Relaxed crystal structures

Li3NdSb2 (P-3m1), relaxed in r2SCAN:
{"group": "P-3m1", "cell": {"a": 4.592, "c": 7.359}, "sites": [["Li", "1a", 0, 0, 0], ["Li", "2d", "1/3", "2/3", 0.1446], ["Nd", "1b", 0, 0, 0.5], ["Sb", "2d", "1/3", "2/3", 0.7556]]}

Li3NdBi2 (P-3m1), relaxed in r2SCAN:
{"group": "P-3m1", "cell": {"a": 4.688, "c": 7.48}, "sites": [["Li", "1a", 0, 0, 0], ["Li", "2d", "1/3", "2/3", 0.1449], ["Nd", "1b", 0, 0, 0.5], ["Bi", "2d", "1/3", "2/3", 0.7538]]}

LiNdMg2 (Fm-3m), relaxed in r2SCAN:
{"group": "Fm-3m", "cell": {"a": 7.403}, "sites": [["Nd", "4a", 0, 0, 0], ["Li", "4b", 0.5, 0.5, 0.5], ["Mg", "8c", 0.25, 0.25, 0.25]]}

LiNdSn2 (Cmcm), relaxed in r2SCAN:
{"group": "Cmcm", "cell": {"a": 4.532, "b": 19.083, "c": 4.502}, "sites": [["Nd", "4c", 0, 0.1075, 0.25], ["Li", "4c", 0, 0.3247, 0.25], ["Sn", "4c", 0, 0.4559, 0.25], ["Sn", "4c", 0, 0.7499, 0.25]]}

LiNdPb6 (Fm-3m), relaxed in r2SCAN:
{"group": "Fm-3m", "cell": {"a": 9.743}, "sites": [["Nd", "4a", 0, 0, 0], ["Li", "4b", 0.5, 0.5, 0.5], ["Pb", "24d", 0, 0.25, 0.25]]}

Li2NdPb6 (F-43m), relaxed in r2SCAN:
{"group": "F-43m", "cell": {"a": 10.054}, "sites": [["Nd", "4a", 0, 0, 0], ["Li", "4b", 0.5, 0.5, 0.5], ["Li", "4c", 0.25, 0.25, 0.25], ["Pb", "24g", 0.52, 0.25, 0.25]]}

LiNdBi6 (Fm-3m), relaxed in r2SCAN:
{"group": "Fm-3m", "cell": {"a": 9.857}, "sites": [["Nd", "4a", 0, 0, 0], ["Li", "4b", 0.5, 0.5, 0.5], ["Bi", "24d", 0, 0.25, 0.25]]}

LiNdPb6 (Fm-3m), relaxed in LDA:
{"group": "Fm-3m", "cell": {"a": 9.535}, "sites": [["Nd", "4a", 0, 0, 0], ["Li", "4b", 0.5, 0.5, 0.5], ["Pb", "24d", 0, 0.25, 0.25]]}

LiNdPb6 (P4/mmm), relaxed in r2SCAN:
{"group": "P4/mmm", "cell": {"a": 4.827, "c": 9.855}, "sites": [["Nd", "1a", 0, 0, 0], ["Li", "1b", 0, 0, 0.5], ["Pb", "1c", 0.5, 0.5, 0], ["Pb", "1d", 0.5, 0.5, 0.5], ["Pb", "4i", 0, 0.5, 0.2606]]}

LiNdPb6 (P4mm), relaxed in r2SCAN:
{"group": "P4mm", "cell": {"a": 4.858, "c": 19.244}, "sites": [["Li", "1a", 0, 0, 0.0065], ["Li", "1b", 0.5, 0.5, 0], ["Pb", "2c", 0.5, 0, 0.1033], ["Nd", "1a", 0, 0, 0.2382], ["Pb", "1b", 0.5, 0.5, 0.2307], ["Pb", "2c", 0.5, 0, 0.3625], ["Nd", "1a", 0, 0, 0.4836], ["Pb", "1b", 0.5, 0.5, 0.5], ["Pb", "2c", 0.5, 0, 0.6264], ["Pb", "1a", 0, 0, 0.7694], ["Pb", "1b", 0.5, 0.5, 0.7663], ["Pb", "2c", 0.5, 0, 0.8972]]}

LiNdPb6 (P4/mmm), relaxed in r2SCAN:
{"group": "P4/mmm", "cell": {"a": 6.921, "c": 4.786}, "sites": [["Nd", "1a", 0, 0, 0], ["Li", "1c", 0.5, 0.5, 0], ["Pb", "2f", 0, 0.5, 0], ["Pb", "4k", 0.2607, 0.2607, 0.5]]}
